Relaxed structures: Cmcm Sr2Ta2O7(010) on F-43m InP(100)

3 cells of Sr2Ta2O7(010) on 4 of InP(100), with [001] along [001]; the film is strained by +3.5% and −0.8% in the plane and −0.8% along its normal. The learned potential PET-MAD placed the film on the substrate, for up to three pairs of terminations. DFT then relaxed up to 6 Å on each side of the interface, with the rest of the substrate held and the rest of the film rigid, and the same atoms of each slab alone.

The strained slab of Cmcm Sr2Ta2O7(010) alone (84 O, 24 Sr and 24 Ta atoms), relaxed in r2SCAN+rVV10:
132
Lattice="4.162 4.162 0 -8.3241 8.3241 0 0 0 38.4" pbc="T T F"
O 2.851 2.863 6.892
O 0.076 5.638 6.891
O -2.698 8.413 6.892
O 0.781 0.794 7.127
O -1.993 3.568 7.127
O -4.768 6.343 7.127
Sr 2.441 5.228 7.477
Sr -0.333 8.003 7.476
Sr -3.108 10.778 7.478
Ta 1.868 1.881 8.095
Ta -0.906 4.655 8.095
Ta -3.681 7.43 8.095
O 0.618 3.404 8.488
O -2.158 6.178 8.488
O -4.933 8.952 8.488
O 3.181 3.192 9.708
O 0.405 5.967 9.709
O -2.37 8.741 9.709
O 1.095 1.106 9.913
O -1.679 3.88 9.913
O -4.454 6.655 9.913
Ta 4.141 4.152 11.023
Ta 1.366 6.927 11.023
Ta -1.408 9.702 11.023
Sr 0.667 3.454 11.071
Sr -2.108 6.228 11.071
Sr -4.883 9.003 11.071
O 2.761 5.546 11.243
O -0.013 8.322 11.243
O -2.788 11.097 11.243
O 1.041 1.055 12.515
O 3.127 3.134 12.514
O -1.733 3.829 12.515
O 0.353 5.908 12.514
O -4.508 6.604 12.515
O -2.422 8.683 12.514
O 0.696 3.482 13.775
O -2.078 6.257 13.775
O -4.853 9.031 13.775
Sr -1.386 1.403 13.927
Sr -4.161 4.178 13.927
Sr -6.936 6.952 13.927
Ta 2.084 2.095 14.015
Ta -0.691 4.87 14.015
Ta -3.466 7.644 14.015
O 3.135 3.163 15.206
O -1.739 3.803 15.208
O 0.361 5.937 15.206
O -4.513 6.577 15.208
O -2.414 8.712 15.206
O -7.288 9.352 15.208
O -1.384 1.403 16.509
O -4.158 4.178 16.509
O -6.933 6.953 16.509
Ta 0.002 0.017 16.824
Ta -2.773 2.792 16.824
Ta -5.548 5.566 16.824
O 0.966 0.994 18.09
O 3.2 3.199 18.089
O -1.808 3.769 18.09
O 0.425 5.974 18.089
O -4.583 6.543 18.09
O -2.35 8.749 18.089
Sr 0.696 3.485 18.244
Sr -2.078 6.259 18.244
Sr -4.853 9.034 18.244
Sr 0.002 0.014 20.264
Sr -2.773 2.788 20.264
Sr -5.547 5.563 20.264
O -0.267 2.504 20.42
O 1.661 4.461 20.421
O -3.042 5.279 20.42
O -1.114 7.235 20.421
O -5.817 8.053 20.42
O -3.889 10.01 20.421
Ta 0.695 3.482 21.686
Ta -2.08 6.257 21.686
Ta -4.855 9.032 21.686
O 2.086 2.098 22
O -0.689 4.872 22
O -3.464 7.647 22
O -0.331 2.469 23.305
O 1.728 4.496 23.304
O -3.106 5.243 23.305
O -1.047 7.271 23.304
O -5.88 8.018 23.305
O -3.821 10.046 23.304
Ta -1.385 1.402 24.495
Ta -4.16 4.177 24.495
Ta -6.934 6.952 24.495
Sr 2.083 2.097 24.582
Sr -0.692 4.871 24.582
Sr -3.467 7.646 24.582
O 0.004 0.015 24.734
O -2.77 2.79 24.734
O -5.545 5.565 24.734
O -0.346 2.442 25.997
O 1.74 4.521 25.996
O -3.12 5.217 25.997
O -1.035 7.296 25.996
O -5.895 7.991 25.997
O -3.809 10.07 25.996
O 2.084 2.095 27.256
O -0.691 4.869 27.256
O -3.466 7.644 27.256
Sr 0.009 0.02 27.439
Sr -2.766 2.795 27.439
Sr -5.541 5.57 27.439
Ta 0.7 3.485 27.487
Ta -2.074 6.26 27.487
Ta -4.849 9.034 27.487
O -0.335 2.451 28.709
O 1.738 4.526 28.698
O -3.11 5.225 28.709
O -1.036 7.301 28.698
O -5.885 8 28.709
O -3.811 10.076 28.698
O 0.006 0.018 30.019
O -2.769 2.793 30.019
O -5.543 5.568 30.019
Ta -1.385 1.4 30.416
Ta -4.16 4.175 30.416
Ta -6.935 6.95 30.416
Sr 2.075 2.093 30.991
Sr -0.7 4.867 30.991
Sr -3.474 7.642 30.991
O -0.349 2.437 31.51
O 1.733 4.519 31.497
O -3.124 5.212 31.51
O -1.042 7.294 31.497
O -5.899 7.987 31.51
O -3.816 10.069 31.497

The interface (32 In, 84 O, 32 P, 24 Sr and 24 Ta atoms), relaxed in r2SCAN+rVV10:
196
Lattice="4.162 4.162 0 -8.3241 8.3241 0 0 0 64" pbc="T T F"
P 0.004 6.188 6.861
P -4.158 10.35 6.861
In -1.606 6.25 8.683
In 1.603 6.253 8.693
In -5.768 10.412 8.683
In -2.56 10.415 8.693
P -2.086 4.17 10.094
P 2.081 4.167 10.091
P -6.248 8.332 10.094
P -2.081 8.329 10.091
In -0.003 0.025 11.59
In -0.002 4.137 11.585
In -4.165 4.187 11.59
In -4.164 8.3 11.585
P 0 2.081 13.054
P -4.162 6.243 13.054
P 0 6.243 13.054
P -4.162 10.405 13.054
In -2.081 2.081 14.526
In 2.081 2.081 14.526
In -6.243 6.243 14.526
In -2.081 6.243 14.526
P -2.081 4.162 15.997
P 2.081 4.162 15.997
P -6.243 8.324 15.997
P -2.081 8.324 15.997
In 0 0 17.469
In -4.162 4.162 17.469
In 0 4.162 17.469
In -4.162 8.324 17.469
P 0 2.081 18.94
P -4.162 6.243 18.94
P 0 6.243 18.94
P -4.162 10.405 18.94
In -2.081 2.081 20.412
In 2.081 2.081 20.412
In -6.243 6.243 20.412
In -2.081 6.243 20.412
P -2.081 4.162 21.883
P 2.081 4.162 21.883
P -6.243 8.324 21.883
P -2.081 8.324 21.883
In 0 0 23.355
In -4.162 4.162 23.355
In 0 4.162 23.355
In -4.162 8.324 23.355
P 0 2.081 24.826
P -4.162 6.243 24.826
P 0 6.243 24.826
P -4.162 10.405 24.826
In 2.136 2.14 26.336
In -2.079 2.158 26.289
In -2.097 6.24 26.282
In -2.106 10.323 26.309
P -2.212 4.218 27.796
P 2.055 4.267 27.789
P -6.181 8.254 27.795
P -2.086 8.253 27.87
In 0.047 0.891 28.849
In -4.153 7.402 29.082
In -0.164 4.612 29.304
In -0.028 7.596 29.359
P 0.372 2.525 30.602
P -3.599 5.585 30.857
Sr 2.515 4.572 32.07
O -4.54 5.792 32.294
O -7.479 8.414 32.608
O -2.001 2.816 32.721
O 0.057 4.942 32.696
O -5.33 10.431 32.739
O -2.609 7.868 32.877
Sr -0.146 7.347 33.151
Sr -2.951 10.316 33.354
Ta -6.503 9.471 33.743
Ta -0.919 3.842 33.772
Ta -3.637 6.745 33.844
O -2.428 5.22 34.118
O -5.214 7.882 34.123
O 0.454 2.483 34.212
O -5.007 5.36 35.248
O -7.586 8.233 35.433
O -2.084 2.812 35.486
O -0.067 4.876 35.499
O -5.493 10.264 35.513
O -2.896 7.497 35.574
Ta 1.071 5.885 36.65
Sr 0.384 2.43 36.729
Sr -2.357 5.154 36.733
Sr -5.226 7.996 36.739
Ta -1.72 8.643 36.697
Ta -4.491 11.428 36.652
O 2.422 4.46 36.859
O -0.348 7.262 36.904
O -3.093 10.027 36.906
O -2.085 2.732 38.16
O 0.001 4.811 38.159
O -4.86 5.507 38.16
O -2.774 7.586 38.159
O -7.635 8.281 38.16
O -5.549 10.361 38.159
O 0.344 2.385 39.419
O -2.43 5.159 39.419
O -5.205 7.934 39.419
Sr 2.424 4.468 39.572
Sr -0.351 7.243 39.572
Sr -3.126 10.017 39.572
Ta -1.043 3.772 39.66
Ta -3.818 6.547 39.66
Ta -6.592 9.322 39.66
O -2.091 2.706 40.852
O 0.009 4.84 40.85
O -4.866 5.48 40.852
O -2.766 7.615 40.85
O -7.64 8.255 40.852
O -5.541 10.389 40.85
O 2.426 4.468 42.154
O -0.348 7.243 42.154
O -3.123 10.018 42.154
Ta 1.037 5.857 42.469
Ta -1.738 8.631 42.469
Ta -4.512 11.406 42.469
O -2.16 2.672 43.735
O 0.073 4.877 43.733
O -4.935 5.446 43.735
O -2.702 7.652 43.733
O -7.71 8.221 43.735
O -5.476 10.426 43.733
Sr 0.344 2.387 43.889
Sr -2.43 5.162 43.889
Sr -5.205 7.937 43.889
Sr 1.037 5.853 45.908
Sr -1.738 8.628 45.908
Sr -4.512 11.403 45.908
O -0.62 1.407 46.064
O 1.308 3.364 46.066
O -3.394 4.181 46.064
O -1.466 6.138 46.066
O -6.169 6.956 46.064
O -4.241 8.913 46.066
Ta 0.343 2.385 47.33
Ta -2.432 5.16 47.33
Ta -5.207 7.934 47.33
O -1.041 3.775 47.645
O -3.816 6.55 47.645
O -6.591 9.324 47.645
O -0.683 1.371 48.95
O 1.376 3.399 48.949
O -3.458 4.146 48.95
O -1.399 6.174 48.949
O -6.232 6.921 48.95
O -4.173 8.949 48.949
Ta 2.425 4.467 50.139
Ta -0.35 7.242 50.139
Ta -3.124 10.016 50.139
Sr -1.044 3.774 50.227
Sr -3.819 6.549 50.227
Sr -6.593 9.323 50.227
O 1.04 5.855 50.379
O -1.735 8.63 50.379
O -4.51 11.404 50.379
O -0.698 1.345 51.642
O 1.388 3.424 51.64
O -3.473 4.12 51.642
O -1.387 6.199 51.64
O -6.247 6.894 51.642
O -4.161 8.973 51.64
O -1.043 3.772 52.901
O -3.818 6.547 52.901
O -6.592 9.322 52.901
Ta 0.348 2.388 53.132
Ta -2.426 5.163 53.132
Sr 1.044 5.86 53.084
Ta -5.201 7.937 53.132
Sr -1.731 8.634 53.084
Sr -4.505 11.409 53.084
O 1.386 3.429 54.343
O -1.388 6.204 54.343
O -4.163 8.979 54.343
O -0.687 1.353 54.354
O -3.462 4.128 54.354
O -6.237 6.903 54.354
O 1.041 5.858 55.664
O -1.733 8.633 55.664
O -4.508 11.407 55.664
Ta 2.425 4.465 56.061
Ta -0.35 7.24 56.061
Ta -3.125 10.014 56.061
Sr -1.052 3.77 56.636
Sr -3.826 6.545 56.636
Sr -6.601 9.32 56.636
O 1.381 3.422 57.141
O -1.394 6.197 57.141
O -4.169 8.971 57.141
O -0.701 1.34 57.155
O -3.476 4.115 57.155
O -6.251 6.889 57.155
